Relaxed structures from a DFT study of SiH3I adsorbed on Co/Si-terminated CoSi(100)

They can include metastable forms and reference structures, such as a clean host or a free molecule. Learned potentials proposed many of the starting structures, and made any amorphous part.

A slab (Co48H3ISi49), relaxed in rev-vdW-DF2 with the first 48 atoms held:
101
Lattice="12.4992 0 0 -3.1248 9.3744 0 0 0 22.5" pbc="T T F"
Co 0 2.219 6
Co 6.25 2.219 6
Co 3.125 5.344 6
Co 9.374 5.344 6
Co 0 8.469 6
Co 6.25 8.469 6
Si 0.983 0 6.055
Si 7.232 0 6.055
Si 4.107 3.125 6.055
Si 10.357 3.125 6.055
Si 0.983 6.25 6.055
Si 7.232 6.25 6.055
Si 4.687 0.58 6.874
Si 10.937 0.58 6.874
Co 2.468 1.562 6.929
Co 8.718 1.562 6.929
Si 1.562 3.704 6.874
Si 7.812 3.704 6.874
Co -0.657 4.687 6.929
Co 5.593 4.687 6.929
Si -1.562 6.829 6.874
Si 4.687 6.829 6.874
Co 2.468 7.812 6.929
Co 8.718 7.812 6.929
Co 4.687 2.468 8.21
Co 10.937 2.468 8.21
Co 1.562 5.593 8.21
Co 7.812 5.593 8.21
Co -1.562 8.718 8.21
Co 4.687 8.718 8.21
Si 0.58 1.562 8.264
Si 6.829 1.562 8.264
Si 3.704 4.687 8.264
Si 9.954 4.687 8.264
Si 0.58 7.812 8.264
Si 6.829 7.812 8.264
Co 5.344 0 9.139
Co 11.594 0 9.139
Si 3.125 0.983 9.084
Si 9.374 0.983 9.084
Co 2.219 3.125 9.139
Co 8.469 3.125 9.139
Si 0 4.107 9.084
Si 6.25 4.107 9.084
Co -0.906 6.25 9.139
Co 5.344 6.25 9.139
Si 3.125 7.232 9.084
Si 9.374 7.232 9.084
Co 0.01 2.227 10.43
Co 6.264 2.213 10.424
Co 3.151 5.349 10.422
Co 9.388 5.342 10.423
Co 0.011 8.466 10.414
Co 6.264 8.459 10.424
Si 0.981 0 10.479
Si 7.235 0 10.493
Si 4.113 3.123 10.485
Si 10.356 3.131 10.504
Si 7.237 6.242 10.498
Si 0.991 6.252 10.483
Si 4.698 0.569 11.312
Si 10.938 0.567 11.306
Co 2.475 1.544 11.293
Co 8.732 1.532 11.309
Si 1.574 3.695 11.3
Si 7.824 3.692 11.303
Co -0.651 4.687 11.343
Co 5.616 4.651 11.314
Si -1.551 6.817 11.32
Si 4.708 6.812 11.301
Co 2.472 7.818 11.344
Co 8.736 7.785 11.31
Co 4.716 2.454 12.599
Co 10.976 2.482 12.618
Co 1.629 5.602 12.582
Co 7.872 5.608 12.622
Co 4.733 8.72 12.604
Co -1.519 8.751 12.591
Si 0.601 1.546 12.838
Si 3.743 4.648 12.844
Si 0.594 7.781 12.779
Si 6.857 7.79 12.846
Si 6.843 1.515 12.863
Si 9.999 4.669 12.9
Si 3.171 0.947 13.443
Co 2.21 3.071 13.419
Co 8.452 3.062 13.4
Co 5.348 6.18 13.408
Co 8.463 9.314 13.417
Si 9.462 0.937 13.472
Si 6.349 4.044 13.466
Si 0.103 4.064 13.471
Co -0.869 6.187 13.507
Si 3.238 7.146 13.463
Si 9.476 7.2 13.456
Co 2.216 9.248 13.6
H 5.894 0.485 14.896
Si 1.647 8.67 15.68
I -0.246 6.749 15.953
H 4.03 0.293 16.516
H 2.634 8.004 16.588

A slab (Co48H3ISi49), relaxed in rev-vdW-DF2 with the first 48 atoms held:
101
Lattice="12.4992 0 0 -3.1248 9.3744 0 0 0 22.5" pbc="T T F"
Co 0 2.219 6
Co 6.25 2.219 6
Co 3.125 5.344 6
Co 9.374 5.344 6
Co 0 8.469 6
Co 6.25 8.469 6
Si 0.983 0 6.055
Si 7.232 0 6.055
Si 4.107 3.125 6.055
Si 10.357 3.125 6.055
Si 0.983 6.25 6.055
Si 7.232 6.25 6.055
Si 4.687 0.58 6.874
Si 10.937 0.58 6.874
Co 2.468 1.562 6.929
Co 8.718 1.562 6.929
Si 1.562 3.704 6.874
Si 7.812 3.704 6.874
Co -0.657 4.687 6.929
Co 5.593 4.687 6.929
Si -1.562 6.829 6.874
Si 4.687 6.829 6.874
Co 2.468 7.812 6.929
Co 8.718 7.812 6.929
Co 4.687 2.468 8.21
Co 10.937 2.468 8.21
Co 1.562 5.593 8.21
Co 7.812 5.593 8.21
Co -1.562 8.718 8.21
Co 4.687 8.718 8.21
Si 0.58 1.562 8.264
Si 6.829 1.562 8.264
Si 3.704 4.687 8.264
Si 9.954 4.687 8.264
Si 0.58 7.812 8.264
Si 6.829 7.812 8.264
Co 5.344 0 9.139
Co 11.594 0 9.139
Si 3.125 0.983 9.084
Si 9.374 0.983 9.084
Co 2.219 3.125 9.139
Co 8.469 3.125 9.139
Si 0 4.107 9.084
Si 6.25 4.107 9.084
Co -0.906 6.25 9.139
Co 5.344 6.25 9.139
Si 3.125 7.232 9.084
Si 9.374 7.232 9.084
Co 0.015 2.223 10.432
Co 6.265 2.215 10.425
Co 3.14 5.336 10.42
Co 9.38 5.339 10.424
Co 0.014 8.477 10.429
Co 6.261 8.462 10.429
Si 0.989 0.003 10.494
Si 7.233 -0.001 10.493
Si 4.114 3.123 10.487
Si 10.357 3.124 10.496
Si 7.23 6.243 10.496
Si 0.986 6.26 10.474
Si 4.698 0.57 11.307
Si 10.942 0.566 11.304
Co 8.74 1.535 11.314
Co 2.478 1.556 11.349
Si 1.589 3.695 11.297
Si 7.82 3.693 11.307
Co -0.676 4.705 11.335
Co 5.617 4.659 11.312
Si -1.553 6.824 11.304
Si 4.688 6.815 11.304
Co 2.481 7.788 11.301
Co 8.732 7.785 11.302
Co 4.731 2.487 12.605
Co 10.983 2.477 12.626
Co 1.593 5.604 12.569
Co 7.864 5.614 12.632
Co -1.525 8.693 12.616
Co 4.72 8.734 12.61
Si 0.615 1.496 12.832
Si 6.853 1.541 12.845
Si 3.717 4.654 12.828
Si 0.615 7.779 12.847
Si 6.836 7.794 12.839
Si 9.975 4.661 12.863
Co 8.454 3.069 13.412
Si 0.075 4.006 13.38
Co 5.317 6.189 13.411
Si 9.427 7.188 13.447
Co 2.201 9.319 13.414
Co 8.457 9.308 13.421
Si 3.225 0.933 13.491
Si 9.461 0.934 13.476
Co 2.194 3.042 13.497
Si 6.337 4.065 13.477
Si 3.205 7.185 13.468
Co -0.838 6.12 13.604
H -1.323 6.693 14.929
Si 0.023 5.686 15.622
I 1.839 3.64 15.973
H 0.949 6.733 16.156
H -0.831 5.191 16.747

A slab (Co48H3ISi49), relaxed in rev-vdW-DF2 with the first 48 atoms held:
101
Lattice="12.4992 0 0 -3.1248 9.3744 0 0 0 22.5" pbc="T T F"
Co 0 2.219 6
Co 6.25 2.219 6
Co 3.125 5.344 6
Co 9.374 5.344 6
Co 0 8.469 6
Co 6.25 8.469 6
Si 0.983 0 6.055
Si 7.232 0 6.055
Si 4.107 3.125 6.055
Si 10.357 3.125 6.055
Si 0.983 6.25 6.055
Si 7.232 6.25 6.055
Si 4.687 0.58 6.874
Si 10.937 0.58 6.874
Co 2.468 1.562 6.929
Co 8.718 1.562 6.929
Si 1.562 3.704 6.874
Si 7.812 3.704 6.874
Co -0.657 4.687 6.929
Co 5.593 4.687 6.929
Si -1.562 6.829 6.874
Si 4.687 6.829 6.874
Co 2.468 7.812 6.929
Co 8.718 7.812 6.929
Co 4.687 2.468 8.21
Co 10.937 2.468 8.21
Co 1.562 5.593 8.21
Co 7.812 5.593 8.21
Co -1.562 8.718 8.21
Co 4.687 8.718 8.21
Si 0.58 1.562 8.264
Si 6.829 1.562 8.264
Si 3.704 4.687 8.264
Si 9.954 4.687 8.264
Si 0.58 7.812 8.264
Si 6.829 7.812 8.264
Co 5.344 0 9.139
Co 11.594 0 9.139
Si 3.125 0.983 9.084
Si 9.374 0.983 9.084
Co 2.219 3.125 9.139
Co 8.469 3.125 9.139
Si 0 4.107 9.084
Si 6.25 4.107 9.084
Co -0.906 6.25 9.139
Co 5.344 6.25 9.139
Si 3.125 7.232 9.084
Si 9.374 7.232 9.084
Co 0.016 2.217 10.424
Co 6.261 2.216 10.422
Co 3.138 5.34 10.427
Co 9.386 5.335 10.419
Co 0.014 8.465 10.424
Co 6.26 8.48 10.434
Si 7.232 0.006 10.502
Si 4.111 3.119 10.496
Si 10.362 3.124 10.488
Si 7.233 6.249 10.482
Si 0.984 6.253 10.49
Si -2.135 9.37 10.489
Si 4.694 0.564 11.305
Si 10.955 0.568 11.301
Co 2.496 1.528 11.315
Si 1.581 3.687 11.295
Si 7.821 3.697 11.314
Co -0.641 4.669 11.319
Co 5.607 4.668 11.304
Si -1.54 6.814 11.316
Si 4.688 6.824 11.307
Co 2.48 7.784 11.315
Co 8.728 7.786 11.291
Co 8.717 1.575 11.358
Co 4.754 2.493 12.626
Co 10.988 2.472 12.603
Co 1.607 5.606 12.6
Co 7.846 5.598 12.605
Co -1.522 8.725 12.605
Co 4.734 8.742 12.623
Si 0.618 1.527 12.849
Si 9.96 4.641 12.795
Si 3.728 4.677 12.842
Si 6.86 7.784 12.842
Si 6.867 1.545 12.853
Si 0.594 7.762 12.902
Co 2.226 3.06 13.4
Si 0.12 4.029 13.442
Co 5.328 6.204 13.422
Si 9.448 7.187 13.419
Co 2.21 9.324 13.402
Co 8.473 9.307 13.412
Si 3.23 0.927 13.469
Si 9.499 0.901 13.464
Si 6.309 4.093 13.452
Co -0.933 6.114 13.473
Si 3.21 7.198 13.473
Co 8.515 3.035 13.607
H 7.961 2.451 14.904
Si 9.146 3.674 15.655
I -1.415 5.57 15.973
H 9.847 2.691 16.54
H 8.152 4.404 16.505

A slab (Co48H3ISi49), relaxed in rev-vdW-DF2 with the first 48 atoms held:
101
Lattice="12.4992 0 0 -3.1248 9.3744 0 0 0 22.5" pbc="T T F"
Co 0 2.219 6
Co 6.25 2.219 6
Co 3.125 5.344 6
Co 9.374 5.344 6
Co 0 8.469 6
Co 6.25 8.469 6
Si 0.983 0 6.055
Si 7.232 0 6.055
Si 4.107 3.125 6.055
Si 10.357 3.125 6.055
Si 0.983 6.25 6.055
Si 7.232 6.25 6.055
Si 4.687 0.58 6.874
Si 10.937 0.58 6.874
Co 2.468 1.562 6.929
Co 8.718 1.562 6.929
Si 1.562 3.704 6.874
Si 7.812 3.704 6.874
Co -0.657 4.687 6.929
Co 5.593 4.687 6.929
Si -1.562 6.829 6.874
Si 4.687 6.829 6.874
Co 2.468 7.812 6.929
Co 8.718 7.812 6.929
Co 4.687 2.468 8.21
Co 10.937 2.468 8.21
Co 1.562 5.593 8.21
Co 7.812 5.593 8.21
Co -1.562 8.718 8.21
Co 4.687 8.718 8.21
Si 0.58 1.562 8.264
Si 6.829 1.562 8.264
Si 3.704 4.687 8.264
Si 9.954 4.687 8.264
Si 0.58 7.812 8.264
Si 6.829 7.812 8.264
Co 5.344 0 9.139
Co 11.594 0 9.139
Si 3.125 0.983 9.084
Si 9.374 0.983 9.084
Co 2.219 3.125 9.139
Co 8.469 3.125 9.139
Si 0 4.107 9.084
Si 6.25 4.107 9.084
Co -0.906 6.25 9.139
Co 5.344 6.25 9.139
Si 3.125 7.232 9.084
Si 9.374 7.232 9.084
Co 0.024 2.214 10.416
Co 6.259 2.215 10.428
Co 3.136 5.34 10.428
Co 9.387 5.354 10.439
Co 0.01 8.462 10.424
Co 6.257 8.463 10.425
Si 0.986 0.002 10.493
Si 4.109 3.123 10.495
Si 10.364 3.134 10.47
Si 0.983 6.248 10.493
Si 7.237 6.25 10.5
Si 4.103 9.37 10.49
Si 4.687 0.569 11.305
Si 10.959 0.577 11.274
Co 2.488 1.536 11.31
Co 8.724 1.556 11.304
Si 1.57 3.693 11.305
Si 7.829 3.693 11.33
Co -0.638 4.659 11.305
Co 5.615 4.658 11.313
Si -1.548 6.82 11.302
Si 4.69 6.812 11.305
Co 2.483 7.785 11.316
Co 8.711 7.829 11.376
Co 10.982 2.449 12.562
Co 4.731 2.494 12.62
Co 1.597 5.612 12.612
Co 7.856 5.611 12.632
Co -1.533 8.731 12.607
Co 4.721 8.733 12.617
Si 6.836 1.544 12.821
Si 9.979 4.624 12.825
Si 3.725 4.672 12.846
Si 0.592 7.792 12.849
Si 6.841 7.766 12.822
Si 0.612 1.535 12.854
Si 9.433 0.885 13.379
Co 2.202 3.073 13.411
Co -0.933 6.186 13.412
Co 5.331 6.187 13.417
Co 2.2 9.319 13.411
Si 3.211 0.947 13.477
Co 8.498 2.983 13.506
Si 0.086 4.057 13.465
Si 6.35 4.066 13.471
Si 3.211 7.184 13.474
Si 9.47 7.16 13.483
Co 8.431 9.35 13.594
H 8.74 8.311 14.709
Si 11.344 0.969 15.574
H -0.115 1.981 15.96
I 9.209 2.597 15.985
H 11.062 0.143 16.793
